Relaxed structures from a DFT study of AlHMe2 adsorbed on hydroxylated monoclinic ZrO2(-111), with 4.5 bridging OH per nm²

They can include metastable forms and reference structures, such as a clean host or a free molecule. Learned potentials proposed many of the starting structures, and made any amorphous part.

A slab (AlC2H19O78Zr36), relaxed in r2SCAN+rVV10 with the first 45 atoms held:
136
Lattice="11.9703 0 0 -4.9808 11.1149 0 0 0 31" pbc="T T F"
H 0.136 2.003 5.001
H 6.455 5.707 5.001
H 0.808 9.414 5
H 7.439 2.711 5.131
H 1.79 6.416 5.131
H -3.862 10.115 5.135
O -0.314 2.757 5.399
O 6.005 6.461 5.4
O 0.357 10.167 5.4
O 7.946 3.331 5.665
O 2.297 7.037 5.664
O -3.355 10.739 5.665
O 10.665 0.424 6.316
O 5.014 4.129 6.315
O -0.636 7.834 6.316
O 4.149 0.677 6.63
O 8.146 0.699 6.563
Zr 9.684 2.355 6.648
O -1.501 4.382 6.631
O 2.496 4.404 6.561
Zr 4.033 6.059 6.648
O -3.155 8.109 6.562
O 4.819 8.087 6.63
Zr -1.617 9.764 6.647
Zr 3.741 2.632 7.046
Zr -1.91 6.337 7.046
Zr 4.411 10.042 7.046
Zr 6.226 0.108 7.101
Zr 0.575 3.813 7.1
Zr 6.894 7.518 7.101
O 1.75 2.014 7.175
O 8.07 5.719 7.178
O 2.42 9.424 7.178
Zr 0.501 0.4 7.405
Zr 6.821 4.106 7.405
Zr 1.17 7.811 7.405
O 5.89 2.14 7.743
O 0.24 5.845 7.743
O 6.559 9.55 7.743
O -0.659 2.231 8.026
O 5.661 5.936 8.027
O 0.011 9.641 8.027
O 8.57 3.07 8.241
O 2.919 6.775 8.241
O -2.731 10.48 8.24
O 3.801 3.014 8.991
O -1.855 6.713 8.982
O 4.459 10.402 8.994
O 6.685 0.185 9.33
O 1.037 3.895 9.313
O 7.343 7.608 9.314
O 0.242 0.314 9.543
O 6.559 4.017 9.546
O 0.92 7.726 9.543
Zr -0.093 5.731 9.835
Zr 6.228 9.443 9.847
Zr 5.553 2.037 9.872
O 4.249 0.466 10.029
O -1.399 4.171 10.032
O 4.915 7.872 10.067
Zr -0.28 2.336 10.167
Zr 6.048 6.035 10.165
Zr 0.391 9.744 10.171
Zr 8.62 3.549 10.253
Zr 2.97 7.253 10.278
Zr -2.681 10.968 10.256
O 9.736 1.718 10.398
O 4.089 5.438 10.438
O -1.566 9.146 10.395
Zr 8.422 0.152 10.594
Zr 2.793 3.85 10.586
Zr -2.876 7.578 10.573
O 1.784 1.876 10.886
O 8.12 5.577 10.856
O 2.448 9.259 10.919
O 7.306 1.992 11.111
O 1.637 5.694 11.101
O -4.002 9.408 11.109
O -1.078 6.661 11.416
O 5.221 10.311 11.449
O 4.545 2.902 11.47
O -0.245 2.765 12.186
O 6.113 6.474 12.188
O 0.431 10.186 12.2
O 8.98 3.652 12.388
O -2.321 11.059 12.391
O 3.262 7.333 12.503
O 8.08 0.036 12.692
O 2.474 3.761 12.694
O -3.206 7.452 12.665
Zr 1.502 1.774 13.026
Zr 7.854 5.458 13.011
Zr 2.166 9.185 13.069
O 0.271 0.178 13.321
Zr 7.73 2.071 13.323
O 6.56 3.871 13.258
Zr 2.01 5.729 13.296
Zr -3.505 9.501 13.322
Zr -1.096 6.951 13.366
Zr 5.253 10.689 13.389
Zr 4.579 3.281 13.473
O 0.052 5.136 13.596
O 0.945 7.549 13.564
O 5.794 1.464 13.736
O 9.823 1.513 13.789
Zr -1.379 3.533 13.772
Zr 5.091 7.363 13.754
O -1.477 8.92 13.794
O 6.518 8.917 13.817
Zr -0.689 10.974 13.78
O 4.096 5.341 13.978
O 3.3 1.761 14.102
O -2.356 5.478 14.146
O 3.986 9.166 14.106
O 0.408 2.643 14.747
O 6.8 6.268 14.691
O 1.026 10.042 14.773
O 8.612 3.13 15.011
O -2.613 10.553 15.036
H 0.965 3.303 15.183
H 1.923 0.191 15.442
H 8.141 3.861 15.427
O 2.136 5.311 15.433
H 0.819 9.323 15.379
H 7.218 6.669 15.456
H 5.435 2.791 15.61
H 4.544 7.019 15.623
Al 3.945 5.357 15.912
H 1.478 5.53 16.096
C 4.916 3.576 16.179
H 5.723 3.978 16.807
H 4.264 3.02 16.862
C 3.72 5.848 17.829
H 3.132 6.764 17.953
H 4.682 6.041 18.317
H 3.231 5.062 18.418

A slab (AlC2H19O78Zr36), relaxed in r2SCAN+rVV10 with the first 45 atoms held:
136
Lattice="11.9703 0 0 -4.9808 11.1149 0 0 0 31" pbc="T T F"
H 0.136 2.003 5.001
H 6.455 5.707 5.001
H 0.808 9.414 5
H 7.439 2.711 5.131
H 1.79 6.416 5.131
H -3.862 10.115 5.135
O -0.314 2.757 5.399
O 6.005 6.461 5.4
O 0.357 10.167 5.4
O 7.946 3.331 5.665
O 2.297 7.037 5.664
O -3.355 10.739 5.665
O 10.665 0.424 6.316
O 5.014 4.129 6.315
O -0.636 7.834 6.316
O 4.149 0.677 6.63
O 8.146 0.699 6.563
Zr 9.684 2.355 6.648
O -1.501 4.382 6.631
O 2.496 4.404 6.561
Zr 4.033 6.059 6.648
O -3.155 8.109 6.562
O 4.819 8.087 6.63
Zr -1.617 9.764 6.647
Zr 3.741 2.632 7.046
Zr -1.91 6.337 7.046
Zr 4.411 10.042 7.046
Zr 6.226 0.108 7.101
Zr 0.575 3.813 7.1
Zr 6.894 7.518 7.101
O 1.75 2.014 7.175
O 8.07 5.719 7.178
O 2.42 9.424 7.178
Zr 0.501 0.4 7.405
Zr 6.821 4.106 7.405
Zr 1.17 7.811 7.405
O 5.89 2.14 7.743
O 0.24 5.845 7.743
O 6.559 9.55 7.743
O -0.659 2.231 8.026
O 5.661 5.936 8.027
O 0.011 9.641 8.027
O 8.57 3.07 8.241
O 2.919 6.775 8.241
O -2.731 10.48 8.24
O 3.798 3.013 8.98
O -1.861 6.703 8.993
O 4.473 10.425 8.992
O 6.687 0.189 9.312
O 1.025 3.904 9.312
O 7.354 7.599 9.329
O 0.239 0.311 9.545
O 6.569 4.023 9.544
O 0.909 7.724 9.544
Zr 5.56 2.027 9.836
Zr -0.094 5.738 9.846
Zr 6.226 9.445 9.865
O 4.251 0.463 10.022
O -1.407 4.167 10.048
O 4.919 7.878 10.025
Zr -0.273 2.332 10.161
Zr 6.04 6.042 10.175
Zr 0.388 9.745 10.168
Zr 8.62 3.551 10.277
Zr 2.969 7.264 10.257
Zr -2.68 10.959 10.254
O 9.744 1.73 10.439
O 4.088 5.44 10.403
O -1.565 9.127 10.404
Zr 8.435 0.149 10.581
Zr 2.775 3.873 10.57
Zr -2.879 7.562 10.598
O 1.801 1.872 10.848
O 8.094 5.561 10.916
O 2.452 9.287 10.881
O 7.295 1.988 11.093
O 1.649 5.704 11.106
O -3.998 9.401 11.115
O 4.561 2.931 11.417
O -1.109 6.596 11.451
O 5.214 10.309 11.471
O -0.19 2.81 12.177
O 6.08 6.506 12.209
O 0.43 10.189 12.188
O 3.331 7.362 12.39
O -2.306 11.066 12.387
O 8.939 3.641 12.486
O 8.104 0.048 12.688
O 2.451 3.752 12.663
O -3.22 7.452 12.701
Zr 1.555 1.766 13.001
Zr 2.178 9.18 13.022
Zr 7.82 5.475 13.066
O 0.247 0.186 13.224
Zr 7.706 2.026 13.298
Zr 2.138 5.796 13.317
O 0.933 7.584 13.296
Zr -3.563 9.495 13.326
Zr 4.575 3.255 13.363
O 6.594 3.851 13.439
Zr -1.068 6.973 13.393
Zr 5.255 10.715 13.438
O 5.734 1.438 13.668
Zr -1.235 3.61 13.754
O 0.195 5.204 13.824
O 4.175 5.227 13.78
Zr 4.964 7.266 13.794
O -1.477 8.919 13.803
O 6.485 8.924 13.84
Zr -0.694 10.949 13.775
O 9.755 1.63 13.891
O 3.307 1.777 14.136
O -2.339 5.446 14.123
O 3.983 9.177 14.093
O 0.491 2.553 14.686
O 6.686 6.313 14.771
O 1.076 10.02 14.756
O 3.022 6.856 15.028
O -2.681 10.556 15.013
H 1.612 10.664 15.236
H 1.845 0.184 15.425
H 0.925 2.99 15.422
H 7.189 6.86 15.382
H 2.571 7.605 15.436
O 7.803 1.938 15.477
H 11.319 0.34 15.736
H 10.225 3.354 15.717
H 7.04 2.218 15.991
H 4.802 10.56 15.998
C 10.41 0.279 16.352
Al 9.425 2.004 16.358
H 5.766 11.068 17.341
H 8.367 3.599 18.129
C 8.924 2.656 18.15
H 8.31 1.932 18.698
H 9.808 2.836 18.771

A slab (AlC2H19O78Zr36), relaxed in r2SCAN+rVV10 with the first 45 atoms held:
136
Lattice="11.9703 0 0 -4.9808 11.1149 0 0 0 31" pbc="T T F"
H 0.136 2.003 5.001
H 6.455 5.707 5.001
H 0.808 9.414 5
H 7.439 2.711 5.131
H 1.79 6.416 5.131
H -3.862 10.115 5.135
O -0.314 2.757 5.399
O 6.005 6.461 5.4
O 0.357 10.167 5.4
O 7.946 3.331 5.665
O 2.297 7.037 5.664
O -3.355 10.739 5.665
O 10.665 0.424 6.316
O 5.014 4.129 6.315
O -0.636 7.834 6.316
O 4.149 0.677 6.63
O 8.146 0.699 6.563
Zr 9.684 2.355 6.648
O -1.501 4.382 6.631
O 2.496 4.404 6.561
Zr 4.033 6.059 6.648
O -3.155 8.109 6.562
O 4.819 8.087 6.63
Zr -1.617 9.764 6.647
Zr 3.741 2.632 7.046
Zr -1.91 6.337 7.046
Zr 4.411 10.042 7.046
Zr 6.226 0.108 7.101
Zr 0.575 3.813 7.1
Zr 6.894 7.518 7.101
O 1.75 2.014 7.175
O 8.07 5.719 7.178
O 2.42 9.424 7.178
Zr 0.501 0.4 7.405
Zr 6.821 4.106 7.405
Zr 1.17 7.811 7.405
O 5.89 2.14 7.743
O 0.24 5.845 7.743
O 6.559 9.55 7.743
O -0.659 2.231 8.026
O 5.661 5.936 8.027
O 0.011 9.641 8.027
O 8.57 3.07 8.241
O 2.919 6.775 8.241
O -2.731 10.48 8.24
O 3.796 3.011 8.98
O -1.861 6.698 8.993
O 4.471 10.423 8.993
O 6.689 0.19 9.314
O 1.023 3.904 9.313
O 7.353 7.595 9.331
O 0.238 0.312 9.545
O 6.57 4.021 9.544
O 0.911 7.725 9.544
Zr 5.558 2.027 9.836
Zr -0.092 5.738 9.845
Zr 6.222 9.447 9.872
O 4.251 0.465 10.025
O 4.92 7.875 10.029
O -1.405 4.167 10.062
Zr -0.271 2.33 10.166
Zr 6.04 6.038 10.174
Zr 0.39 9.747 10.168
Zr 8.621 3.547 10.278
Zr 2.97 7.264 10.257
Zr -2.68 10.961 10.251
O 9.742 1.73 10.439
O 4.085 5.441 10.397
O -1.565 9.128 10.402
Zr 8.444 0.144 10.587
Zr 2.774 3.872 10.571
Zr -2.879 7.562 10.592
O 1.799 1.873 10.852
O 8.098 5.554 10.919
O 2.453 9.288 10.886
O 7.291 1.987 11.098
O 1.648 5.705 11.107
O -3.996 9.404 11.109
O 4.56 2.943 11.415
O -1.103 6.603 11.447
O 5.216 10.305 11.476
O -0.204 2.776 12.187
O 6.077 6.48 12.209
O 0.427 10.183 12.187
O 3.329 7.359 12.389
O -2.314 11.068 12.386
O 8.932 3.627 12.505
O 8.126 0.057 12.698
O 2.441 3.749 12.664
O -3.22 7.452 12.69
Zr 1.538 1.759 13.008
Zr 2.176 9.185 13.025
Zr 7.816 5.471 13.067
O 0.24 0.172 13.243
Zr 7.661 2.026 13.294
Zr 2.142 5.8 13.315
O 0.937 7.593 13.31
Zr -3.565 9.491 13.312
Zr 4.554 3.253 13.364
Zr -1.069 6.989 13.384
O 6.587 3.844 13.474
Zr 5.254 10.695 13.478
O 5.706 1.436 13.61
Zr -1.227 3.662 13.755
O 0.192 5.219 13.814
O 4.169 5.225 13.773
Zr 4.962 7.258 13.792
O -1.479 8.927 13.795
O 6.482 8.888 13.791
Zr -0.705 10.949 13.772
O 9.751 1.634 13.983
O 3.295 1.775 14.145
O -2.343 5.474 14.119
O 3.981 9.163 14.098
O 0.483 2.565 14.689
O 1.081 10.051 14.748
O 6.684 6.308 14.77
O 3.026 6.847 15.031
O -2.698 10.543 15.011
H 1.631 10.711 15.194
H 1.811 0.161 15.422
O 7.787 1.655 15.434
H 7.188 6.837 15.396
H 2.581 7.598 15.441
H 0.902 2.961 15.455
H 10.205 3.32 15.625
H 6.103 10.221 15.62
Al 9.593 1.668 15.919
H 7.131 1.899 16.091
C 5.578 10.999 16.192
H 11.361 0.287 16.825
H 4.924 10.438 16.869
C 9.371 2.154 17.837
H 8.785 3.071 17.965
H 10.334 2.341 18.325
H 8.88 1.367 18.423

A slab (AlC2H19O78Zr36), relaxed in r2SCAN+rVV10 with the first 45 atoms held:
136
Lattice="11.9703 0 0 -4.9808 11.1149 0 0 0 31" pbc="T T F"
H 0.136 2.003 5.001
H 6.455 5.707 5.001
H 0.808 9.414 5
H 7.439 2.711 5.131
H 1.79 6.416 5.131
H -3.862 10.115 5.135
O -0.314 2.757 5.399
O 6.005 6.461 5.4
O 0.357 10.167 5.4
O 7.946 3.331 5.665
O 2.297 7.037 5.664
O -3.355 10.739 5.665
O 10.665 0.424 6.316
O 5.014 4.129 6.315
O -0.636 7.834 6.316
O 4.149 0.677 6.63
O 8.146 0.699 6.563
Zr 9.684 2.355 6.648
O -1.501 4.382 6.631
O 2.496 4.404 6.561
Zr 4.033 6.059 6.648
O -3.155 8.109 6.562
O 4.819 8.087 6.63
Zr -1.617 9.764 6.647
Zr 3.741 2.632 7.046
Zr -1.91 6.337 7.046
Zr 4.411 10.042 7.046
Zr 6.226 0.108 7.101
Zr 0.575 3.813 7.1
Zr 6.894 7.518 7.101
O 1.75 2.014 7.175
O 8.07 5.719 7.178
O 2.42 9.424 7.178
Zr 0.501 0.4 7.405
Zr 6.821 4.106 7.405
Zr 1.17 7.811 7.405
O 5.89 2.14 7.743
O 0.24 5.845 7.743
O 6.559 9.55 7.743
O -0.659 2.231 8.026
O 5.661 5.936 8.027
O 0.011 9.641 8.027
O 8.57 3.07 8.241
O 2.919 6.775 8.241
O -2.731 10.48 8.24
O 3.788 2.996 8.992
O -1.848 6.718 8.991
O 4.467 10.418 8.985
O 6.677 0.198 9.314
O 1.033 3.893 9.326
O 7.356 7.602 9.314
O 0.249 0.317 9.543
O 6.558 4.016 9.544
O 0.908 7.723 9.546
Zr 5.559 2.032 9.845
Zr 6.226 9.439 9.839
Zr -0.093 5.739 9.863
O 4.245 0.462 10.045
O -1.401 4.171 10.03
O 4.92 7.875 10.029
Zr -0.282 2.335 10.173
Zr 6.037 6.039 10.168
Zr 0.398 9.742 10.167
Zr 8.618 3.556 10.258
Zr 2.969 7.256 10.256
Zr -2.677 10.964 10.272
O 9.736 1.733 10.397
O 4.082 5.423 10.401
O -1.558 9.14 10.438
Zr 8.427 0.166 10.579
Zr 2.77 3.858 10.594
Zr -2.865 7.556 10.578
O 1.772 1.857 10.914
O 8.102 5.577 10.877
O 2.469 9.283 10.856
O 7.298 1.994 11.11
O 1.65 5.699 11.112
O -4 9.402 11.097
O 4.54 2.891 11.446
O 5.243 10.355 11.428
O -1.107 6.601 11.468
O -0.244 2.783 12.21
O 6.072 6.466 12.186
O 0.475 10.22 12.183
O 8.976 3.647 12.389
O 3.339 7.364 12.389
O -2.358 11.067 12.487
O 8.101 0.042 12.672
O 2.424 3.753 12.692
O -3.207 7.444 12.679
Zr 7.824 5.47 13.019
Zr 2.217 9.177 13.01
Zr 1.499 1.775 13.066
O 0.91 7.593 13.227
Zr 7.785 2.083 13.322
O 6.584 3.873 13.304
Zr 2.083 5.793 13.325
Zr -3.589 9.429 13.277
Zr 4.582 3.279 13.384
Zr -1.072 7.003 13.434
Zr 5.257 10.656 13.382
O 0.301 0.132 13.504
O 6.411 8.832 13.628
O 5.836 1.496 13.829
O 9.831 1.517 13.781
Zr -1.363 3.551 13.795
O 0.164 5.212 13.845
O 4.167 5.217 13.803
Zr 4.956 7.245 13.774
O -1.557 9.023 13.849
Zr -0.581 11.023 13.766
O 3.306 1.78 14.131
O -2.342 5.46 14.085
O 3.981 9.185 14.14
O 1.13 9.952 14.696
O 0.372 2.622 14.777
O 6.72 6.316 14.752
O 8.671 3.141 15.031
O 2.962 6.851 15.014
H 7.244 6.974 15.228
H 0.869 3.242 15.32
H -3.598 9.058 15.324
H 8.22 3.891 15.435
H 2.507 7.591 15.432
H 1.549 10.371 15.451
H -0.131 7.803 15.8
O -1.392 10.76 15.785
H -1.545 6.71 15.996
H 3.289 0.461 16.197
Al -2.229 9.228 16.338
C -1.059 7.626 16.364
H -0.737 7.362 17.377
C -3.079 9.713 18.046
H -3.73 10.59 17.966
H -3.706 8.9 18.428
H -2.346 9.93 18.831

A slab (AlC2H19O78Zr36), relaxed in r2SCAN+rVV10 with the first 45 atoms held:
136
Lattice="11.9703 0 0 -4.9808 11.1149 0 0 0 31" pbc="T T F"
H 0.136 2.003 5.001
H 6.455 5.707 5.001
H 0.808 9.414 5
H 7.439 2.711 5.131
H 1.79 6.416 5.131
H -3.862 10.115 5.135
O -0.314 2.757 5.399
O 6.005 6.461 5.4
O 0.357 10.167 5.4
O 7.946 3.331 5.665
O 2.297 7.037 5.664
O -3.355 10.739 5.665
O 10.665 0.424 6.316
O 5.014 4.129 6.315
O -0.636 7.834 6.316
O 4.149 0.677 6.63
O 8.146 0.699 6.563
Zr 9.684 2.355 6.648
O -1.501 4.382 6.631
O 2.496 4.404 6.561
Zr 4.033 6.059 6.648
O -3.155 8.109 6.562
O 4.819 8.087 6.63
Zr -1.617 9.764 6.647
Zr 3.741 2.632 7.046
Zr -1.91 6.337 7.046
Zr 4.411 10.042 7.046
Zr 6.226 0.108 7.101
Zr 0.575 3.813 7.1
Zr 6.894 7.518 7.101
O 1.75 2.014 7.175
O 8.07 5.719 7.178
O 2.42 9.424 7.178
Zr 0.501 0.4 7.405
Zr 6.821 4.106 7.405
Zr 1.17 7.811 7.405
O 5.89 2.14 7.743
O 0.24 5.845 7.743
O 6.559 9.55 7.743
O -0.659 2.231 8.026
O 5.661 5.936 8.027
O 0.011 9.641 8.027
O 8.57 3.07 8.241
O 2.919 6.775 8.241
O -2.731 10.48 8.24
O 3.803 3.01 8.989
O -1.852 6.722 8.98
O 4.457 10.401 8.995
O 6.688 0.182 9.328
O 1.034 3.897 9.31
O 7.341 7.611 9.316
O 0.24 0.314 9.542
O 6.559 4.014 9.547
O 0.92 7.729 9.545
Zr -0.097 5.736 9.836
Zr 6.226 9.444 9.846
Zr 5.566 2.027 9.852
O 4.254 0.463 10.024
O -1.401 4.169 10.023
O 4.915 7.871 10.073
Zr -0.284 2.334 10.167
Zr 6.047 6.036 10.177
Zr 0.39 9.742 10.18
Zr 8.618 3.552 10.254
Zr 2.972 7.252 10.283
Zr -2.679 10.97 10.256
O 9.733 1.718 10.403
O 4.085 5.431 10.435
O -1.562 9.146 10.405
Zr 8.422 0.152 10.599
Zr 2.777 3.857 10.567
Zr -2.88 7.579 10.572
O 8.128 5.579 10.849
O 1.781 1.877 10.877
O 2.451 9.256 10.929
O 7.299 1.992 11.113
O 1.636 5.699 11.097
O -4.001 9.415 11.108
O -1.094 6.643 11.417
O 5.221 10.316 11.446
O 4.545 2.884 11.451
O -0.242 2.782 12.185
O 6.11 6.449 12.189
O 0.433 10.199 12.215
O 8.984 3.652 12.389
O -2.309 11.073 12.391
O 3.285 7.322 12.532
O 8.083 0.052 12.694
O 2.46 3.758 12.669
O -3.206 7.465 12.664
Zr 1.511 1.782 13.018
Zr 7.849 5.47 13.005
Zr 2.176 9.172 13.079
O 0.276 0.195 13.287
Zr 7.751 2.082 13.332
O 6.574 3.864 13.272
Zr 2.019 5.725 13.298
Zr -3.506 9.512 13.318
Zr 4.6 3.245 13.398
Zr -1.094 6.965 13.363
O 0.93 7.551 13.447
Zr 5.261 10.707 13.383
O 0.074 5.146 13.639
O 5.818 1.489 13.844
O 9.828 1.524 13.806
Zr -1.369 3.547 13.773
Zr 5.108 7.412 13.781
O -1.478 8.935 13.79
Zr -0.683 10.961 13.801
O 6.53 8.962 13.858
O 4.124 5.233 13.955
O 3.317 1.766 14.103
O -2.346 5.477 14.13
O 3.984 9.208 14.12
O 0.414 2.635 14.75
O 6.824 6.294 14.676
O 1.037 10.004 14.782
O 8.634 3.144 15.027
O -2.619 10.572 15.034
H 0.946 3.279 15.235
H 1.917 0.212 15.436
H 8.173 3.892 15.424
H 1.547 10.551 15.387
O 2.17 5.579 15.49
H 7.236 6.655 15.465
Al 4.029 5.715 15.75
H 1.522 6.026 16.039
H 5.645 3.777 16.344
H -2.82 6.652 16.441
H -2.632 8.431 16.426
H 3.971 3.204 16.463
C 4.633 4.057 16.67
C -2.998 7.576 16.995
H 7.907 7.703 17.191
H 4.688 4.139 17.759
H -2.477 7.523 17.949

The free adsorbate (AlC2H7), relaxed in r2SCAN+rVV10:
10
AlC2H7
Al 0.208 0.47 -0.473
H 0.695 1.546 -1.538
C -0.76 1.086 1.102
H -0.236 1.907 1.6
H -0.938 0.305 1.843
H -1.737 1.491 0.815
C 0.611 -1.411 -0.785
H 1.673 -1.603 -0.595
H 0.045 -2.091 -0.146
H 0.439 -1.7 -1.825
